Relaxed surfaces of Ca2ZnO3 (Cmc21)

Miller indices refer to the conventional cell with roughly a = 11.4 Å, b = 6.6 Å, c = 4.9 Å. A slab's termination, or an adsorbate's site, needn't be the most stable one. Unless it was free, the lattice is the bulk crystal's, which may come from another functional.

A (001) slab (12 Ca, 18 O and 6 Zn atoms), relaxed in r2SCAN with the first 12 atoms held:
36
Lattice="6.4829 0 0 3.2415 5.6228 0 0 0 27.4883" pbc="T T F"
O 4.095 0 12.341
O 1.145 1.728 12.541
O 4.387 3.895 12.541
Ca 5.335 1.801 12.588
Ca 8.576 3.822 12.588
Zn 2.193 0 12.732
O 2.388 0 14.756
O 5.338 1.728 14.957
Ca 1.148 1.801 15.003
Ca 4.39 3.822 15.003
O 8.579 3.895 14.957
Zn 4.29 0 15.147
O 4.138 0 7.763
Ca 5.37 1.837 7.779
Ca 8.611 3.786 7.779
O 1.157 1.725 7.857
O 4.398 3.897 7.857
Zn 2.191 0 7.979
O 2.358 0 10.104
Zn 4.294 0 10.149
O 5.34 1.736 10.186
Ca 1.141 1.807 10.161
Ca 4.382 3.816 10.161
O 8.582 3.886 10.186
O 4.084 0 17.344
Ca 5.347 1.82 17.331
Ca 8.589 3.803 17.331
O 1.152 1.718 17.44
O 4.393 3.905 17.44
Zn 2.152 0 17.563
Zn 4.301 0 19.572
O 5.298 1.713 19.68
O 8.54 3.91 19.68
O 2.344 0 19.762
Ca 1.084 1.854 19.772
Ca 4.326 3.769 19.772

A (100) slab (8 Ca, 12 O and 4 Zn atoms), relaxed in r2SCAN:
24
Lattice="4.8309 0 0 0 6.4829 0 0 0 24.2439" pbc="T T F"
Ca 2.417 1.149 7.531
Ca 0.001 5.334 7.531
O 4.77 1.082 7.624
O 2.355 5.401 7.624
Zn 0.134 2.176 9.291
O 2.174 2.387 9.291
O 4.589 4.096 9.291
Zn 2.549 4.307 9.291
O 4.787 1.151 11.044
O 2.372 5.331 11.044
Ca 2.414 1.148 11.107
Ca 4.829 5.335 11.107
Ca 4.829 2.093 13.137
Ca 2.414 4.39 13.137
O 2.372 2.09 13.2
O 4.787 4.393 13.2
O 4.589 0.855 14.953
Zn 2.549 1.065 14.953
Zn 0.134 5.418 14.953
O 2.174 5.628 14.953
O 2.355 2.159 16.62
O 4.77 4.323 16.62
Ca 0.001 2.092 16.713
Ca 2.417 4.39 16.713

A (110) slab (8 Ca, 12 O and 4 Zn atoms), relaxed in r2SCAN with the first 8 atoms held:
24
Lattice="4.8309 0 0 0 6.4902 0 0 0 24.5273" pbc="T T F"
O 4.581 5.298 11.187
O 2.366 0.925 11.401
Ca 4.828 0.986 11.362
Zn 2.557 5.395 11.356
O 2.366 4.421 13.126
Ca 4.828 4.357 13.16
Ca 2.412 2.133 13.352
O 4.782 2.069 13.385
O 2.384 1.172 7.584
Ca 4.81 1.188 7.578
Ca 2.411 5.46 7.75
O 4.774 5.457 7.807
O 4.786 2.356 9.488
Zn 0.135 4.406 9.501
Ca 2.408 2.284 9.552
O 2.171 4.484 9.677
Zn 0.133 1.112 15.206
Ca 2.421 5.524 15.167
O 4.79 5.576 15.164
O 2.157 1.197 15.323
Zn 2.653 2.484 16.577
O 4.566 2.243 16.714
O 2.349 4.28 17.036
Ca 0.032 4.342 17.111
